Relaxed structures from a DFT study of these cases:
- MoCl5 adsorbed on a full inhibitor layer of hexafluoroacetylacetone (enol) (bound by Hhfac → C5HO2F6* + ½ H2; 2.8 per nm²) on bare TiN(100)
- the reaction MoCl5 → MoCl4* + Cl* at a full inhibitor layer of hexafluoroacetylacetone (enol) (bound by Hhfac → C5HO2F6* + ½ H2; 2.8 per nm²) on bare TiN(100)
- the reaction [C5HF6O2]* + MoCl5 → Cl* + [C5HF6O2]MoCl4* at a full inhibitor layer of hexafluoroacetylacetone (enol) (bound by Hhfac → C5HO2F6* + ½ H2; 2.8 per nm²) on bare TiN(100)
- MoCl5 adsorbed on a full inhibitor layer of hexafluoroacetylacetone (enol) (bound by Hhfac → C5HO2F6* + ½ H2; 2.8 per nm²), less one molecule per cell, on bare TiN(100)

They can include metastable forms and reference structures, such as a clean host or a free molecule. Learned potentials proposed many of the starting structures, and made any amorphous part.

A slab (C25Cl5F30H5MoN80O10Ti80, net moment 1.5 μB), relaxed in r2SCAN+rVV10 with the first 80 atoms held:
236
Lattice="13.3585 0 0 0 13.3585 0 0 0 30" pbc="T T F"
N 0 0 6
N 6.679 0 6
Ti 4.676 0.668 6
Ti 11.355 0.668 6
N 2.672 1.336 6
N 9.351 1.336 6
Ti 0.668 2.004 6
Ti 7.347 2.004 6
N 5.343 2.672 6
N 12.023 2.672 6
Ti 3.34 3.34 6
Ti 10.019 3.34 6
N 1.336 4.008 6
N 8.015 4.008 6
Ti 6.011 4.676 6
Ti 12.691 4.676 6
N 4.008 5.343 6
N 10.687 5.343 6
Ti 2.004 6.011 6
Ti 8.683 6.011 6
N 0 6.679 6
N 6.679 6.679 6
Ti 4.676 7.347 6
Ti 11.355 7.347 6
N 2.672 8.015 6
N 9.351 8.015 6
Ti 0.668 8.683 6
Ti 7.347 8.683 6
N 5.343 9.351 6
N 12.023 9.351 6
Ti 3.34 10.019 6
Ti 10.019 10.019 6
N 1.336 10.687 6
N 8.015 10.687 6
Ti 6.011 11.355 6
Ti 12.691 11.355 6
N 4.008 12.023 6
N 10.687 12.023 6
Ti 2.004 12.691 6
Ti 8.683 12.691 6
Ti 0 0 8.112
Ti 6.679 0 8.112
N 4.676 0.668 8.112
N 11.355 0.668 8.112
Ti 2.672 1.336 8.112
Ti 9.351 1.336 8.112
N 0.668 2.004 8.112
N 7.347 2.004 8.112
Ti 5.343 2.672 8.112
Ti 12.023 2.672 8.112
N 3.34 3.34 8.112
N 10.019 3.34 8.112
Ti 1.336 4.008 8.112
Ti 8.015 4.008 8.112
N 6.011 4.676 8.112
N 12.691 4.676 8.112
Ti 4.008 5.343 8.112
Ti 10.687 5.343 8.112
N 2.004 6.011 8.112
N 8.683 6.011 8.112
Ti 0 6.679 8.112
Ti 6.679 6.679 8.112
N 4.676 7.347 8.112
N 11.355 7.347 8.112
Ti 2.672 8.015 8.112
Ti 9.351 8.015 8.112
N 0.668 8.683 8.112
N 7.347 8.683 8.112
Ti 5.343 9.351 8.112
Ti 12.023 9.351 8.112
N 3.34 10.019 8.112
N 10.019 10.019 8.112
Ti 1.336 10.687 8.112
Ti 8.015 10.687 8.112
N 6.011 11.355 8.112
N 12.691 11.355 8.112
Ti 4.008 12.023 8.112
Ti 10.687 12.023 8.112
N 2.004 12.691 8.112
N 8.683 12.691 8.112
Ti 11.334 0.679 10.2
N 9.339 1.329 10.238
Ti 0.695 1.991 10.21
Ti 7.344 2.026 10.227
N 12.019 2.671 10.232
Ti 3.349 3.314 10.231
Ti 9.982 3.333 10.214
N 1.341 4.008 10.241
Ti 6.028 4.638 10.247
Ti 12.688 4.671 10.223
N 4.019 5.34 10.25
N 10.688 5.344 10.236
Ti 2.012 6.019 10.215
Ti 8.686 6.01 10.232
N 0.001 6.685 10.24
Ti 4.666 7.376 10.217
Ti 11.346 7.371 10.212
Ti 0.698 8.695 10.226
Ti 7.361 8.702 10.22
N 12.028 9.355 10.247
Ti 3.331 10.033 10.238
Ti 9.998 10.008 10.227
Ti 5.986 11.335 10.227
Ti 12.707 11.341 10.23
N 10.687 12.016 10.243
Ti 2.035 12.684 10.245
Ti 8.671 12.675 10.219
N 0.002 13.354 10.245
N 6.667 -0.001 10.255
Ti 4.655 0.678 10.251
N 2.672 1.331 10.275
N 5.345 2.667 10.272
N 8.015 4.013 10.28
N 6.676 6.674 10.253
N 2.675 8.018 10.259
N 9.349 8.013 10.255
N 5.341 9.35 10.252
N 1.338 10.696 10.271
N 8.008 10.69 10.261
N 4.008 12.027 10.285
Ti 13.348 0.003 12.237
Ti 12.015 2.675 12.218
Ti 1.306 4.007 12.237
Ti 4.002 5.343 12.237
Ti 10.706 5.354 12.224
Ti 0.012 6.662 12.229
Ti 6.682 6.663 12.246
Ti 10.68 12.032 12.235
Ti 6.681 13.35 12.24
N 4.666 0.66 12.341
N 11.352 0.663 12.281
Ti 9.323 1.312 12.34
N 0.632 2.009 12.294
N 7.345 1.996 12.307
N 10.05 3.338 12.299
N 3.336 3.368 12.313
N 2.003 5.993 12.332
N 8.694 6.014 12.34
N 4.685 7.31 12.299
N 11.368 7.34 12.303
N 0.654 8.671 12.294
N 7.349 8.66 12.281
Ti 12.034 9.347 12.272
N 3.34 10.025 12.272
N 10.036 10.039 12.305
N 6.014 11.363 12.298
N 12.671 11.371 12.346
N 1.982 12.713 12.346
N 8.676 12.686 12.305
Ti 2.663 1.355 12.438
Ti 5.359 2.67 12.44
N 6.018 4.694 12.378
N 12.687 4.677 12.375
Ti 2.677 8.013 12.423
Ti 9.341 8.006 12.393
Ti 5.34 9.344 12.395
Ti 8.003 10.676 12.43
Ti 8.063 4.008 12.452
Ti 1.346 10.699 12.453
Ti 4.015 12.028 12.539
O 9.304 1.308 14.287
O 2.568 8.102 14.319
O 9.381 8.272 14.329
O 5.316 9.292 14.275
O 2.51 1.728 14.375
O 5.388 2.623 14.41
O 1.358 10.635 14.367
O 7.995 10.725 14.382
O 8.487 4.047 14.485
O 4.124 11.912 14.471
F 12.202 9.115 14.578
F 12.302 1.026 14.833
F 0.376 3.337 15.007
F 10.877 12.763 15.037
F 11.6 7.091 15.128
C 10.083 1.646 15.222
C 9.989 8.849 15.281
C 2.55 2.515 15.371
F 5.816 7.05 15.392
C 11.187 0.631 15.521
C 9.229 3.929 15.492
F 0.944 6.092 15.46
C 2.122 8.085 15.515
C 11.401 8.351 15.492
C 5.157 9.311 15.529
C 8.552 10.79 15.522
C 4.972 2.91 15.568
C 1.263 10.365 15.604
F 3.09 5.936 15.742
C 4.266 11.597 15.707
F 7.46 12.876 15.657
F 0.557 12.599 15.794
C 10.077 2.864 15.862
C 1.204 2.868 15.997
C 3.661 3.032 16.004
F 8.624 6.166 16.044
C 9.571 9.968 15.989
C 2.019 6.683 16.07
C 1.58 9.151 16.21
C 5.683 8.078 16.255
C 4.669 10.384 16.253
F 7.116 2.46 16.448
F 6.431 4.533 16.376
C 0.55 11.425 16.437
C 8.064 11.941 16.409
F 2.906 0.013 16.511
F 5.046 0.318 16.468
C 9.255 5.09 16.511
F 0.614 1.82 16.561
C 6.05 3.256 16.587
F 12.615 11.094 16.619
H 10.717 3.006 16.723
F 11.918 8.548 16.677
C 4.081 12.756 16.683
F 11.508 0.522 16.793
F 10.532 5.43 16.777
F 6.893 8.315 16.785
F 1.284 3.826 16.918
H 10.079 10.235 16.911
H 3.51 3.504 16.963
F 9.067 12.531 17.07
F 4.874 7.687 17.247
H 1.321 9.016 17.252
H 4.664 10.3 17.33
F 7.181 11.513 17.323
F 1.835 6.617 17.378
F 1.099 11.58 17.643
F 8.702 4.722 17.67
F 5.628 3.163 17.847
F 4.161 12.38 17.959
Cl 9.353 7.894 18.756
Cl 10.907 10.642 19.353
Cl 13.246 8.411 19.531
Mo 11.063 8.418 20.151
Cl 11.247 6.162 20.692
Cl 10.566 9.031 22.228

A slab (C25Cl5F30H5MoN80O10Ti80, net moment 1.5 μB), relaxed in r2SCAN+rVV10 with the first 80 atoms held:
236
Lattice="13.3585 0 0 0 13.3585 0 0 0 30" pbc="T T F"
N 0 0 6
N 6.679 0 6
Ti 4.676 0.668 6
Ti 11.355 0.668 6
N 2.672 1.336 6
N 9.351 1.336 6
Ti 0.668 2.004 6
Ti 7.347 2.004 6
N 5.343 2.672 6
N 12.023 2.672 6
Ti 3.34 3.34 6
Ti 10.019 3.34 6
N 1.336 4.008 6
N 8.015 4.008 6
Ti 6.011 4.676 6
Ti 12.691 4.676 6
N 4.008 5.343 6
N 10.687 5.343 6
Ti 2.004 6.011 6
Ti 8.683 6.011 6
N 0 6.679 6
N 6.679 6.679 6
Ti 4.676 7.347 6
Ti 11.355 7.347 6
N 2.672 8.015 6
N 9.351 8.015 6
Ti 0.668 8.683 6
Ti 7.347 8.683 6
N 5.343 9.351 6
N 12.023 9.351 6
Ti 3.34 10.019 6
Ti 10.019 10.019 6
N 1.336 10.687 6
N 8.015 10.687 6
Ti 6.011 11.355 6
Ti 12.691 11.355 6
N 4.008 12.023 6
N 10.687 12.023 6
Ti 2.004 12.691 6
Ti 8.683 12.691 6
Ti 0 0 8.112
Ti 6.679 0 8.112
N 4.676 0.668 8.112
N 11.355 0.668 8.112
Ti 2.672 1.336 8.112
Ti 9.351 1.336 8.112
N 0.668 2.004 8.112
N 7.347 2.004 8.112
Ti 5.343 2.672 8.112
Ti 12.023 2.672 8.112
N 3.34 3.34 8.112
N 10.019 3.34 8.112
Ti 1.336 4.008 8.112
Ti 8.015 4.008 8.112
N 6.011 4.676 8.112
N 12.691 4.676 8.112
Ti 4.008 5.343 8.112
Ti 10.687 5.343 8.112
N 2.004 6.011 8.112
N 8.683 6.011 8.112
Ti 0 6.679 8.112
Ti 6.679 6.679 8.112
N 4.676 7.347 8.112
N 11.355 7.347 8.112
Ti 2.672 8.015 8.112
Ti 9.351 8.015 8.112
N 0.668 8.683 8.112
N 7.347 8.683 8.112
Ti 5.343 9.351 8.112
Ti 12.023 9.351 8.112
N 3.34 10.019 8.112
N 10.019 10.019 8.112
Ti 1.336 10.687 8.112
Ti 8.015 10.687 8.112
N 6.011 11.355 8.112
N 12.691 11.355 8.112
Ti 4.008 12.023 8.112
Ti 10.687 12.023 8.112
N 2.004 12.691 8.112
N 8.683 12.691 8.112
Ti 11.334 0.679 10.2
N 9.339 1.329 10.238
Ti 0.695 1.991 10.21
Ti 7.344 2.026 10.226
N 12.019 2.671 10.232
Ti 3.349 3.314 10.231
Ti 9.982 3.333 10.214
N 1.341 4.008 10.241
Ti 6.029 4.638 10.247
Ti 12.688 4.671 10.223
N 4.019 5.34 10.25
N 10.688 5.344 10.236
Ti 2.012 6.019 10.215
Ti 8.686 6.01 10.232
N 0.001 6.685 10.24
Ti 4.666 7.376 10.217
Ti 11.346 7.371 10.212
Ti 0.698 8.695 10.227
Ti 7.361 8.702 10.22
N 12.028 9.355 10.247
Ti 3.331 10.033 10.238
Ti 9.999 10.008 10.227
Ti 5.985 11.335 10.227
Ti 12.708 11.341 10.23
N 10.688 12.016 10.243
Ti 2.035 12.684 10.245
Ti 8.671 12.675 10.219
N 0.003 13.354 10.245
N 6.667 -0.001 10.254
Ti 4.655 0.678 10.251
N 2.673 1.331 10.274
N 5.345 2.666 10.272
N 8.015 4.013 10.28
N 6.676 6.674 10.253
N 2.675 8.018 10.26
N 9.349 8.013 10.256
N 5.34 9.349 10.252
N 1.339 10.696 10.27
N 8.008 10.69 10.26
N 4.008 12.027 10.283
Ti 13.348 0.003 12.237
Ti 12.015 2.675 12.218
Ti 1.306 4.007 12.237
Ti 4.003 5.343 12.237
Ti 10.706 5.354 12.223
Ti 0.011 6.662 12.229
Ti 6.683 6.663 12.246
Ti 10.68 12.032 12.235
Ti 6.681 13.35 12.24
N 4.666 0.66 12.342
N 11.353 0.663 12.281
Ti 9.324 1.312 12.339
N 0.632 2.009 12.294
N 7.345 1.996 12.307
N 10.05 3.337 12.3
N 3.337 3.368 12.313
N 2.003 5.993 12.333
N 8.694 6.015 12.341
N 4.685 7.311 12.299
N 11.369 7.34 12.304
N 0.655 8.672 12.295
N 7.35 8.659 12.282
Ti 12.034 9.349 12.272
N 3.34 10.025 12.274
N 10.036 10.039 12.305
N 6.013 11.363 12.298
N 12.671 11.371 12.346
N 1.983 12.714 12.346
N 8.676 12.685 12.304
Ti 2.663 1.356 12.438
Ti 5.359 2.67 12.439
N 6.018 4.694 12.378
N 12.687 4.677 12.375
Ti 2.676 8.013 12.423
Ti 9.342 8.006 12.395
Ti 5.338 9.344 12.395
Ti 8.002 10.674 12.426
Ti 8.062 4.007 12.452
Ti 1.347 10.7 12.453
Ti 4.016 12.028 12.54
O 9.304 1.301 14.288
O 2.567 8.101 14.32
O 9.384 8.274 14.331
O 5.315 9.292 14.275
O 2.51 1.734 14.373
O 5.392 2.621 14.41
O 1.358 10.642 14.366
O 7.992 10.722 14.377
O 8.482 4.043 14.483
O 4.125 11.915 14.47
F 12.201 9.133 14.576
F 12.305 1.038 14.83
F 0.379 3.345 15.007
F 10.892 12.765 15.035
F 11.612 7.106 15.128
C 10.084 1.644 15.22
C 9.991 8.856 15.281
C 2.553 2.521 15.369
F 5.809 7.049 15.399
C 11.194 0.635 15.519
C 9.226 3.927 15.49
F 0.951 6.093 15.455
C 2.121 8.09 15.517
C 11.405 8.364 15.492
C 5.161 9.315 15.53
C 8.549 10.795 15.516
C 4.976 2.907 15.568
C 1.265 10.373 15.604
F 7.432 12.867 15.638
C 4.267 11.6 15.707
F 3.092 5.945 15.77
F 0.55 12.605 15.791
C 10.075 2.862 15.86
C 1.207 2.874 15.996
C 3.665 3.035 16.002
F 8.616 6.161 16.045
C 9.57 9.977 15.986
C 2.015 6.69 16.077
C 1.583 9.159 16.209
C 5.691 8.084 16.257
C 4.674 10.389 16.253
F 7.119 2.448 16.447
F 6.435 4.521 16.396
C 0.558 11.434 16.441
C 8.057 11.95 16.395
F 2.905 0.02 16.496
F 5.046 0.317 16.487
C 9.256 5.089 16.506
F 0.617 1.826 16.559
C 6.053 3.242 16.592
F 12.628 11.099 16.645
H 10.717 3.007 16.719
F 11.922 8.565 16.677
C 4.075 12.757 16.684
F 11.516 0.527 16.791
F 10.535 5.435 16.757
F 6.908 8.32 16.769
F 1.289 3.832 16.918
H 10.078 10.25 16.906
H 3.514 3.507 16.961
F 9.059 12.562 17.036
F 4.894 7.702 17.262
H 1.324 9.026 17.252
H 4.67 10.305 17.33
F 7.19 11.522 17.325
F 1.812 6.632 17.383
F 1.124 11.598 17.638
F 8.718 4.721 17.672
F 5.628 3.137 17.851
F 4.135 12.377 17.96
Cl 9.395 7.892 18.751
Cl 10.795 10.723 19.347
Cl 13.253 8.63 19.543
Mo 11.069 8.511 20.149
Cl 11.381 6.271 20.694
Cl 10.526 9.098 22.222

A slab (C25F30H5N80O10Ti80, net moment 0.4 μB), relaxed in r2SCAN+rVV10 with the first 80 atoms held:
230
Lattice="13.3585 0 0 0 13.3585 0 0 0 25" pbc="T T F"
N 0 0 6
N 6.679 0 6
Ti 4.676 0.668 6
Ti 11.355 0.668 6
N 2.672 1.336 6
N 9.351 1.336 6
Ti 0.668 2.004 6
Ti 7.347 2.004 6
N 5.343 2.672 6
N 12.023 2.672 6
Ti 3.34 3.34 6
Ti 10.019 3.34 6
N 1.336 4.008 6
N 8.015 4.008 6
Ti 6.011 4.676 6
Ti 12.691 4.676 6
N 4.008 5.343 6
N 10.687 5.343 6
Ti 2.004 6.011 6
Ti 8.683 6.011 6
N 0 6.679 6
N 6.679 6.679 6
Ti 4.676 7.347 6
Ti 11.355 7.347 6
N 2.672 8.015 6
N 9.351 8.015 6
Ti 0.668 8.683 6
Ti 7.347 8.683 6
N 5.343 9.351 6
N 12.023 9.351 6
Ti 3.34 10.019 6
Ti 10.019 10.019 6
N 1.336 10.687 6
N 8.015 10.687 6
Ti 6.011 11.355 6
Ti 12.691 11.355 6
N 4.008 12.023 6
N 10.687 12.023 6
Ti 2.004 12.691 6
Ti 8.683 12.691 6
Ti 0 0 8.112
Ti 6.679 0 8.112
N 4.676 0.668 8.112
N 11.355 0.668 8.112
Ti 2.672 1.336 8.112
Ti 9.351 1.336 8.112
N 0.668 2.004 8.112
N 7.347 2.004 8.112
Ti 5.343 2.672 8.112
Ti 12.023 2.672 8.112
N 3.34 3.34 8.112
N 10.019 3.34 8.112
Ti 1.336 4.008 8.112
Ti 8.015 4.008 8.112
N 6.011 4.676 8.112
N 12.691 4.676 8.112
Ti 4.008 5.343 8.112
Ti 10.687 5.343 8.112
N 2.004 6.011 8.112
N 8.683 6.011 8.112
Ti 0 6.679 8.112
Ti 6.679 6.679 8.112
N 4.676 7.347 8.112
N 11.355 7.347 8.112
Ti 2.672 8.015 8.112
Ti 9.351 8.015 8.112
N 0.668 8.683 8.112
N 7.347 8.683 8.112
Ti 5.343 9.351 8.112
Ti 12.023 9.351 8.112
N 3.34 10.019 8.112
N 10.019 10.019 8.112
Ti 1.336 10.687 8.112
Ti 8.015 10.687 8.112
N 6.011 11.355 8.112
N 12.691 11.355 8.112
Ti 4.008 12.023 8.112
Ti 10.687 12.023 8.112
N 2.004 12.691 8.112
N 8.683 12.691 8.112
Ti 11.332 0.679 10.201
N 9.339 1.329 10.239
Ti 0.695 1.991 10.209
Ti 7.346 2.027 10.226
N 12.019 2.671 10.231
Ti 3.35 3.313 10.229
Ti 9.98 3.333 10.213
N 1.341 4.008 10.24
Ti 6.029 4.637 10.246
Ti 12.688 4.671 10.223
N 4.019 5.339 10.249
N 10.688 5.344 10.235
Ti 2.013 6.019 10.214
Ti 8.686 6.009 10.227
N 0 6.685 10.239
Ti 4.665 7.377 10.215
Ti 11.343 7.373 10.212
Ti 0.7 8.695 10.223
Ti 7.364 8.703 10.216
N 12.027 9.356 10.248
Ti 3.33 10.033 10.236
Ti 9.994 10.009 10.223
Ti 5.99 11.332 10.229
Ti 12.708 11.34 10.229
N 10.687 12.016 10.243
Ti 2.035 12.684 10.244
Ti 8.67 12.673 10.218
N 0.002 13.354 10.245
Ti 4.654 0.677 10.251
N 2.673 1.331 10.274
N 5.345 2.666 10.271
N 8.015 4.013 10.279
N 6.676 6.675 10.253
N 2.675 8.018 10.259
N 9.349 8.013 10.259
N 5.341 9.349 10.255
N 1.339 10.696 10.272
N 8.007 10.69 10.267
N 4.009 12.026 10.285
N 6.667 13.357 10.255
Ti 13.348 0.003 12.235
Ti 12.016 2.674 12.217
Ti 1.305 4.007 12.233
Ti 4.002 5.343 12.234
Ti 10.706 5.353 12.221
Ti 0.011 6.661 12.226
Ti 6.682 6.659 12.241
Ti 10.68 12.033 12.231
Ti 6.68 13.351 12.239
N 4.665 0.66 12.342
N 11.355 0.662 12.285
Ti 9.322 1.316 12.344
N 0.631 2.01 12.294
N 7.346 1.997 12.309
N 10.049 3.339 12.297
N 3.337 3.368 12.312
N 2.002 5.992 12.332
N 8.693 6.017 12.331
N 4.686 7.308 12.295
N 11.37 7.34 12.299
N 0.655 8.673 12.292
N 7.351 8.66 12.282
Ti 12.038 9.349 12.271
N 3.339 10.025 12.272
N 10.035 10.039 12.303
N 6.015 11.361 12.303
N 12.67 11.371 12.347
N 1.981 12.714 12.343
N 8.676 12.684 12.306
Ti 2.665 1.357 12.438
Ti 5.359 2.671 12.438
N 6.018 4.696 12.377
N 12.686 4.677 12.377
Ti 2.673 8.013 12.426
Ti 9.34 8.005 12.427
Ti 5.337 9.341 12.4
Ti 8.061 4.007 12.461
Ti 1.346 10.699 12.464
Ti 8.001 10.676 12.484
Ti 4.012 12.026 12.542
O 9.33 1.34 14.282
O 2.569 8.095 14.312
O 9.416 8.225 14.322
O 5.311 9.269 14.278
O 2.495 1.741 14.373
O 5.394 2.62 14.405
O 1.355 10.65 14.372
O 8.02 10.712 14.391
O 8.472 4.077 14.476
O 4.117 11.906 14.464
F 12.258 9.104 14.589
F 12.311 1.04 14.852
F 0.363 3.348 15.053
F 11.672 7.073 15.117
F 10.874 12.798 15.108
C 10.094 1.686 15.229
C 10.036 8.801 15.292
C 2.548 2.526 15.371
F 5.847 7.05 15.441
C 11.191 0.677 15.547
C 9.218 3.967 15.488
F 1.026 6.083 15.525
C 2.172 8.099 15.528
C 11.442 8.329 15.486
C 5.163 9.306 15.536
C 8.601 10.771 15.54
C 4.976 2.9 15.564
C 1.298 10.382 15.617
C 4.264 11.592 15.703
F 7.621 12.906 15.71
F 3.174 5.968 15.79
F 0.559 12.604 15.834
C 10.073 2.911 15.859
C 1.211 2.872 16.017
C 3.666 3.034 15.999
C 9.618 9.935 15.98
F 8.545 6.178 16.073
C 2.096 6.707 16.105
C 1.636 9.172 16.217
C 5.714 8.097 16.277
C 4.678 10.385 16.25
F 5.095 0.297 16.45
F 7.125 2.444 16.434
F 6.423 4.511 16.426
C 8.129 11.901 16.438
F 2.947 0.045 16.498
C 9.217 5.12 16.509
C 0.605 11.433 16.47
F 0.633 1.817 16.585
C 6.051 3.224 16.59
H 10.708 3.061 16.722
F 11.953 8.523 16.686
F 12.679 11.085 16.73
C 4.106 12.758 16.668
F 11.516 0.603 16.828
F 10.485 5.51 16.775
F 6.931 8.356 16.79
H 10.152 10.216 16.877
H 3.521 3.503 16.96
F 1.305 3.82 16.953
F 9.124 12.402 17.193
F 4.929 7.718 17.299
H 1.42 9.048 17.269
H 4.683 10.31 17.327
F 7.168 11.501 17.297
F 1.923 6.664 17.424
F 8.7 4.73 17.686
F 1.199 11.6 17.66
F 5.629 3.091 17.853
F 4.179 12.392 17.952

A slab (C25Cl5F30H5MoN80O10Ti80, net moment 2 μB), relaxed in r2SCAN+rVV10 with the first 80 atoms held:
236
Lattice="13.3585 0 0 0 13.3585 0 0 0 30" pbc="T T F"
N 0 0 6
N 6.679 0 6
Ti 4.676 0.668 6
Ti 11.355 0.668 6
N 2.672 1.336 6
N 9.351 1.336 6
Ti 0.668 2.004 6
Ti 7.347 2.004 6
N 5.343 2.672 6
N 12.023 2.672 6
Ti 3.34 3.34 6
Ti 10.019 3.34 6
N 1.336 4.008 6
N 8.015 4.008 6
Ti 6.011 4.676 6
Ti 12.691 4.676 6
N 4.008 5.343 6
N 10.687 5.343 6
Ti 2.004 6.011 6
Ti 8.683 6.011 6
N 0 6.679 6
N 6.679 6.679 6
Ti 4.676 7.347 6
Ti 11.355 7.347 6
N 2.672 8.015 6
N 9.351 8.015 6
Ti 0.668 8.683 6
Ti 7.347 8.683 6
N 5.343 9.351 6
N 12.023 9.351 6
Ti 3.34 10.019 6
Ti 10.019 10.019 6
N 1.336 10.687 6
N 8.015 10.687 6
Ti 6.011 11.355 6
Ti 12.691 11.355 6
N 4.008 12.023 6
N 10.687 12.023 6
Ti 2.004 12.691 6
Ti 8.683 12.691 6
Ti 0 0 8.112
Ti 6.679 0 8.112
N 4.676 0.668 8.112
N 11.355 0.668 8.112
Ti 2.672 1.336 8.112
Ti 9.351 1.336 8.112
N 0.668 2.004 8.112
N 7.347 2.004 8.112
Ti 5.343 2.672 8.112
Ti 12.023 2.672 8.112
N 3.34 3.34 8.112
N 10.019 3.34 8.112
Ti 1.336 4.008 8.112
Ti 8.015 4.008 8.112
N 6.011 4.676 8.112
N 12.691 4.676 8.112
Ti 4.008 5.343 8.112
Ti 10.687 5.343 8.112
N 2.004 6.011 8.112
N 8.683 6.011 8.112
Ti 0 6.679 8.112
Ti 6.679 6.679 8.112
N 4.676 7.347 8.112
N 11.355 7.347 8.112
Ti 2.672 8.015 8.112
Ti 9.351 8.015 8.112
N 0.668 8.683 8.112
N 7.347 8.683 8.112
Ti 5.343 9.351 8.112
Ti 12.023 9.351 8.112
N 3.34 10.019 8.112
N 10.019 10.019 8.112
Ti 1.336 10.687 8.112
Ti 8.015 10.687 8.112
N 6.011 11.355 8.112
N 12.691 11.355 8.112
Ti 4.008 12.023 8.112
Ti 10.687 12.023 8.112
N 2.004 12.691 8.112
N 8.683 12.691 8.112
N 0 0.002 10.24
Ti 4.664 0.679 10.247
Ti 11.324 0.684 10.218
Ti 0.694 1.997 10.207
Ti 7.36 2.016 10.231
N 12.019 2.67 10.236
Ti 3.354 3.318 10.22
Ti 9.986 3.348 10.226
N 1.338 4.01 10.235
Ti 6.021 4.639 10.241
Ti 12.668 4.675 10.197
N 4.018 5.344 10.248
Ti 2.013 6.015 10.222
Ti 8.708 6.011 10.242
N 13.356 6.684 10.238
Ti 11.327 7.342 10.215
Ti 4.659 7.384 10.227
Ti 0.704 8.692 10.222
Ti 7.368 8.701 10.234
N 12.025 9.349 10.242
Ti 3.34 10.021 10.24
Ti 9.989 10.01 10.224
N 1.34 10.691 10.247
Ti 5.991 11.334 10.235
Ti 12.703 11.356 10.209
N 10.686 12.02 10.241
Ti 2.038 12.679 10.231
Ti 8.678 12.685 10.233
N 2.676 1.331 10.258
N 9.344 1.334 10.265
N 5.349 2.665 10.268
N 8.012 4.015 10.265
N 10.685 5.341 10.263
N 6.681 6.677 10.257
N 2.672 8.016 10.269
N 9.348 8.013 10.269
N 5.346 9.35 10.26
N 8.007 10.693 10.264
N 4.013 12.023 10.281
N 6.673 13.356 10.257
Ti 13.35 0.002 12.227
Ti 12.018 2.673 12.221
Ti 1.322 4.007 12.248
N 12.718 4.667 12.25
Ti 4.005 5.349 12.237
Ti 6.685 6.672 12.244
Ti 13.357 6.666 12.219
Ti 12.03 9.359 12.219
Ti 10.683 12.033 12.232
Ti 6.684 13.352 12.243
N 4.673 0.641 12.328
N 11.375 0.661 12.346
N 0.643 2.009 12.299
N 7.345 1.986 12.301
N 10.03 3.33 12.272
N 3.346 3.375 12.292
N 1.995 5.995 12.336
N 8.688 6.017 12.342
N 4.676 7.322 12.319
N 11.375 7.349 12.308
N 0.637 8.672 12.305
N 7.356 8.663 12.305
N 3.336 10.014 12.289
N 10.039 10.043 12.31
N 6.002 11.369 12.312
N 12.673 11.365 12.307
N 1.983 12.709 12.33
N 8.687 12.701 12.335
Ti 2.664 1.331 12.393
Ti 5.343 2.665 12.439
Ti 8.016 3.998 12.427
N 6.001 4.7 12.354
Ti 10.703 5.339 12.438
Ti 2.652 8.008 12.44
Ti 5.349 9.355 12.396
Ti 1.348 10.705 12.365
Ti 8.015 10.687 12.428
Ti 9.359 1.33 12.451
Ti 9.367 8.027 12.456
Ti 4.004 12.026 12.508
O 2.695 1.669 14.282
O 5.328 9.32 14.313
O 1.29 10.6 14.286
O 9.458 1.411 14.402
O 5.395 2.458 14.411
O 8.076 3.917 14.353
O 2.425 7.994 14.411
O 9.493 8.256 14.384
O 7.942 10.72 14.363
F 1.015 4.011 14.533
O 3.875 11.907 14.517
Cl 11.097 5.045 14.691
F 11.827 10.751 15.129
F 0.322 2.108 15.326
C 2.649 2.498 15.252
F 5.244 6.909 15.282
C 0.739 10.235 15.362
F 13.195 12.42 15.388
C 1.266 3.02 15.513
F 11.853 7.857 15.455
C 1.785 8.028 15.51
C 4.855 9.209 15.481
C 9.641 1.783 15.603
C 5.01 2.487 15.611
C 8.463 3.927 15.557
F 8.197 6.255 15.634
C 9.673 8.682 15.566
C 8.087 10.549 15.608
C 3.721 11.396 15.666
C 12.964 11.159 15.787
F 6.357 12.131 15.8
F 2.666 5.851 15.89
F 6.99 1.314 16.034
C 3.719 2.865 16.03
F 0.519 6.139 16.029
C 1.003 9.055 16.035
F 10.424 12.933 15.958
C 4.096 10.142 16.148
C 9.219 2.959 16.201
C 5.242 7.914 16.18
C 8.955 9.664 16.227
C 7.939 5.134 16.325
C 1.716 6.711 16.28
C 10.841 8.049 16.315
F 2.802 0.118 16.395
F 6.598 5.062 16.445
C 10.424 0.809 16.484
C 7.281 11.476 16.514
F 11.709 1.196 16.592
C 5.964 1.898 16.652
F 1.091 3.598 16.684
F 6.474 7.992 16.706
C 3.09 12.245 16.785
F 10.561 6.896 16.912
H 3.561 3.277 17.019
H 0.509 8.879 16.981
F 12.694 11.164 17.082
F 8.057 12.387 17.12
H 9.451 3.11 17.245
F 4.406 7.589 17.172
H 3.831 9.917 17.172
F 1.941 11.693 17.245
F 11.303 8.878 17.287
H 9.107 9.78 17.292
F 5.33 0.958 17.37
F 6.439 2.783 17.542
F 8.452 5.254 17.55
F 6.662 10.796 17.494
F 1.804 6.868 17.606
F 9.935 0.744 17.728
F 3.906 12.304 17.849
Cl 10.446 11.301 19.39
Cl 9.364 7.833 19.779
Cl 13.032 8.66 19.907
Mo 10.933 9.33 20.33
Cl 10.786 9.63 22.536
